Relaxed structures from a DFT study of the aqueous cleavage of the Si-N bond of Si(OPO(OH)2)(OH)2-NHSiH3 (a cluster model of nitride in phosphoric acid) by F⁻; 3 further explicit waters

They can include metastable forms and fragments. Learned potentials proposed many of the starting structures.

The reactants' complex (1 F, 14 H, 1 N, 9 O, 1 P and 2 Si atoms, charge -1, singlet), relaxed in B3LYP-D4 in a continuum of water:
28
pbc="F F F"
O -0.309 -1.429 -2.588
P 0.287 -1.439 -1.218
O 1.79 -1.659 -1.137
O -0.478 -2.524 -0.355
O 0.027 -0.051 -0.485
Si -1.13 0.779 0.36
O -2.628 0.368 -0.134
O -1.088 0.371 1.937
N -0.682 2.391 0.035
Si 0.563 2.932 -1.044
F 3.084 -0.547 0.505
O -2.581 0.055 -2.818
O 0.39 -2.886 2.086
O 1.432 -0.399 2.626
H 2.5 -1.043 -0.234
H -0.135 -2.663 0.587
H -2.742 0.326 -1.121
H -0.187 0.195 2.304
H -1.203 3.126 0.515
H 1.916 2.499 -0.611
H 0.357 2.428 -2.426
H 0.519 4.414 -1.061
H -1.746 -0.48 -2.829
H -2.367 0.872 -3.294
H 0.764 -2.023 2.389
H -0.358 -3.06 2.678
H 1.916 -0.192 3.44
H 2.091 -0.361 1.894

The products' complex (1 F, 14 H, 1 N, 9 O, 1 P and 2 Si atoms, charge -1, singlet), relaxed in B3LYP-D4 in a continuum of water:
28
pbc="F F F"
O -0.727 0.947 -0.755
P -1.246 1.247 0.72
O -2.506 0.48 1.001
O -1.248 2.731 0.923
O -0.083 0.651 1.673
Si 1.076 -0.494 1.77
O 0.526 -1.952 1.35
O 2.414 -0.09 0.967
N -1.048 -1.505 -1.701
Si 0.424 -2.018 -2.507
F 1.48 -0.532 3.329
O -2.115 -2.167 1.297
O 1.994 1.745 -0.88
O 1.225 3.853 0.72
H 1.843 2.566 -0.35
H -1.293 -2.039 -0.862
H -0.463 -2.11 1.375
H 2.333 0.607 0.244
H -1.875 -1.494 -2.305
H 1.57 -1.693 -1.63
H 0.45 -3.472 -2.815
H 0.512 -1.251 -3.771
H -2.518 -2.475 2.122
H -0.887 -0.011 -1.116
H -2.354 -1.203 1.222
H 1.081 1.465 -1.099
H 1.136 4.707 0.27
H 0.298 3.508 0.807

An intermediate (1 F, 14 H, 1 N, 9 O, 1 P and 2 Si atoms, charge -1, singlet), relaxed in B3LYP-D4 in a continuum of water:
28
pbc="F F F"
O 1.683 2.41 -1.357
P 0.485 1.539 -1.188
O -0.747 2.443 -0.807
O 0.108 0.793 -2.54
O 0.632 0.443 -0.12
Si 0.715 -1.392 0.055
O -0.171 -1.496 -1.387
O 2.371 -1.395 -0.052
N -0.111 -1.178 1.58
Si -0.118 0.282 2.526
F 0.688 -3.096 0.219
O 3.795 0.982 -0.353
O -2.865 -1.133 0.713
O -3.021 1.21 -0.654
H -2.963 0.337 -0.18
H -0.089 -0.172 -2.336
H 4.47 0.878 -1.04
H 2.822 -0.527 -0.156
H -0.166 -2.031 2.137
H -1.092 1.281 2.03
H -0.549 -0.119 3.894
H 1.209 0.936 2.652
H 3.108 1.568 -0.755
H -3.319 0.993 -1.551
H -1.919 -1.215 0.993
H -3.016 -1.89 0.127
H -1.634 1.947 -0.735
H -0.308 -2.397 -1.715

An intermediate (1 F, 14 H, 1 N, 9 O, 1 P and 2 Si atoms, charge -1, singlet), relaxed in B3LYP-D4 in a continuum of water:
28
pbc="F F F"
O -2.924 0.354 -0.923
P -2.009 1.199 0.081
O -1.557 0.318 1.229
O -2.747 2.452 0.418
O -0.724 1.58 -0.785
Si 0.741 0.924 -1.269
O 0.824 -0.712 -1.519
O 2.066 1.932 -1.305
N 1.202 0.681 0.672
Si 1.671 2.152 1.589
F 0.387 1.195 -2.901
O -1.723 -1.916 -1.631
O -1.297 -2.324 1.089
O 1.367 -2.422 0.517
H -1.452 -1.344 1.206
H 0.342 0.287 1.096
H 1.085 -1.317 -0.781
H 2.219 2.36 -2.161
H 1.927 -0.038 0.777
H 3.116 2.379 1.407
H 0.861 3.288 1.112
H 1.378 1.896 3.019
H -0.823 -1.552 -1.782
H -2.517 -0.516 -1.219
H -1.662 -2.284 -0.722
H -1.785 -2.77 1.797
H 0.427 -2.507 0.815
H 1.607 -3.296 0.175

A reactant or product on its own (8 H, 1 N, 6 O, 1 P and 2 Si atoms, singlet), relaxed in B3LYP-D4 in a continuum of water:
18
pbc="F F F"
O -1.229 -2.379 0.938
P -1.022 -1.959 -0.573
O -1.813 -2.811 -1.47
O 0.541 -1.938 -0.85
O -1.355 -0.43 -0.66
Si -0.827 0.918 0.184
O -0.561 0.235 1.651
O -2.023 2.013 0.113
N 0.556 1.636 -0.457
Si 2.231 1.179 -0.323
H -0.925 -1.688 1.571
H 0.982 -2.806 -0.837
H -0.129 0.725 2.366
H -2.939 1.748 0.288
H 0.372 2.398 -1.115
H 2.731 0.523 -1.558
H 3.053 2.39 -0.082
H 2.358 0.244 0.815

A reactant or product on its own (1 F, 4 H, 6 O, 1 P and 1 Si atoms, singlet), relaxed in B3LYP-D4 in a continuum of water:
13
pbc="F F F"
O 0.674 0.663 -1.645
P 1.475 -0.309 -0.691
O 1.32 -1.777 -1.25
O 2.893 -0.002 -0.471
O 0.602 -0.23 0.612
Si -0.877 0.175 1.19
O -1.96 -0.634 0.316
O -1.175 1.758 1.152
F -0.835 -0.336 2.704
H 0.414 -2.067 -1.467
H 1.064 0.813 -2.525
H -2.909 -0.441 0.37
H -0.685 2.387 1.705
